Relaxed structures: P63/mmc Ti(0001) on Fm-3m TiC(100)

6 cells of Ti(0001) on 5 of TiC(100), with [11-20] along [011]; the film is strained by +4.4% and +0.5% in the plane and −1.7% along its normal. The learned potential PET-MAD placed the film on the substrate, for up to three pairs of terminations. DFT then relaxed up to 6 Å on each side of the interface, with the rest of the substrate held and the rest of the film rigid, and the same atoms of each slab alone.

The interface (C30Ti60), relaxed in r2SCAN+rVV10:
90
Lattice="3.0589 0 0 0 15.2945 0 0 0 35.84" pbc="T T F"
C 3.058 0 6.92
C 3.058 3.059 6.92
C 3.058 6.118 6.92
C 3.058 9.177 6.92
C 3.058 12.236 6.92
Ti 1.528 1.53 7.021
Ti 1.528 4.589 7.021
Ti 1.528 7.648 7.021
Ti 1.528 10.707 7.021
Ti 1.528 13.766 7.021
Ti 3.058 0.002 9.11
C 1.528 1.529 9.094
Ti 3.058 3.061 9.11
C 1.528 4.588 9.094
Ti 3.058 6.12 9.11
C 1.528 7.647 9.094
Ti 3.058 9.178 9.11
C 1.528 10.706 9.094
Ti 3.058 12.237 9.11
C 1.528 13.764 9.094
C 3.059 -0.001 11.247
C 3.059 3.058 11.247
C 3.059 6.117 11.247
C 3.059 9.176 11.247
C 3.059 12.235 11.247
Ti 1.528 1.532 11.255
Ti 1.528 4.591 11.255
Ti 1.528 7.649 11.255
Ti 1.528 10.708 11.255
Ti 1.528 13.767 11.255
Ti 3.058 0 13.404
Ti 3.058 3.057 13.406
C 1.529 4.582 13.407
Ti 3.058 6.097 13.365
C 1.529 7.648 13.399
Ti 3.058 9.201 13.376
C 1.529 10.712 13.415
Ti 3.058 12.232 13.409
C 1.529 1.519 13.46
C 1.529 13.775 13.461
Ti 1.529 7.647 15.413
Ti 1.529 1.526 15.547
Ti 1.529 4.599 15.522
C 3.058 6.148 15.539
Ti 1.528 10.684 15.543
Ti 1.529 13.771 15.544
C 3.058 3.049 15.617
C 3.058 9.14 15.579
C 3.058 12.242 15.619
C 3.058 0.001 15.707
Ti 3.058 6.134 17.574
Ti 3.058 9.15 17.636
Ti 3.058 12.106 17.646
Ti 0 3.203 17.658
C 1.529 4.662 17.725
C 1.528 10.619 17.749
Ti 3.057 0.006 17.828
C 1.527 1.566 18.416
C 1.528 7.559 18.362
C 1.528 13.769 18.405
Ti 1.527 5.179 19.816
Ti 1.527 10.421 19.86
Ti 3.053 2.235 20.026
Ti 3.057 7.611 19.998
Ti 3.056 13.044 20.018
Ti 1.527 0.013 20.144
Ti 3.054 4.373 22.159
Ti 3.057 9.489 22.196
Ti 1.53 12.061 22.221
Ti 1.52 1.853 22.319
Ti 1.53 6.899 22.25
Ti 3.055 14.586 22.331
Ti 1.553 0.062 24.499
Ti 0.023 2.611 24.499
Ti 1.553 5.16 24.499
Ti 0.023 7.709 24.499
Ti 1.553 10.258 24.499
Ti 0.023 12.807 24.499
Ti 1.543 1.845 26.817
Ti 0.013 4.394 26.817
Ti 1.543 6.943 26.817
Ti 0.013 9.492 26.817
Ti 1.543 12.041 26.817
Ti 0.013 14.59 26.817
Ti 1.543 0.087 28.95
Ti 0.013 2.636 28.95
Ti 1.543 5.185 28.95
Ti 0.013 7.734 28.95
Ti 1.543 10.284 28.95
Ti 0.013 12.833 28.95

The strained slab of P63/mmc Ti(0001) alone (Ti30), relaxed in r2SCAN+rVV10:
30
Lattice="3.0589 0 0 0 15.2945 0 0 0 22.4" pbc="T T F"
Ti 1.536 0.064 6.773
Ti 0.011 2.613 6.773
Ti 1.539 5.163 6.772
Ti 0.009 7.711 6.773
Ti 1.538 10.26 6.774
Ti 0.008 12.809 6.773
Ti 1.54 1.836 8.893
Ti 0.008 4.386 8.893
Ti 1.538 6.934 8.893
Ti 0.008 9.483 8.893
Ti 1.537 12.032 8.893
Ti 0.007 14.581 8.893
Ti 1.538 0.051 11.2
Ti 0.009 2.6 11.2
Ti 1.538 5.15 11.2
Ti 0.009 7.699 11.2
Ti 1.538 10.248 11.2
Ti 0.009 12.797 11.2
Ti 1.528 1.835 13.518
Ti 3.057 4.384 13.518
Ti 1.528 6.933 13.518
Ti 3.057 9.482 13.518
Ti 1.528 12.031 13.518
Ti 3.057 14.58 13.518
Ti 1.528 0.077 15.651
Ti 3.058 2.626 15.651
Ti 1.528 5.175 15.651
Ti 3.058 7.724 15.651
Ti 1.528 10.274 15.651
Ti 3.058 12.823 15.651
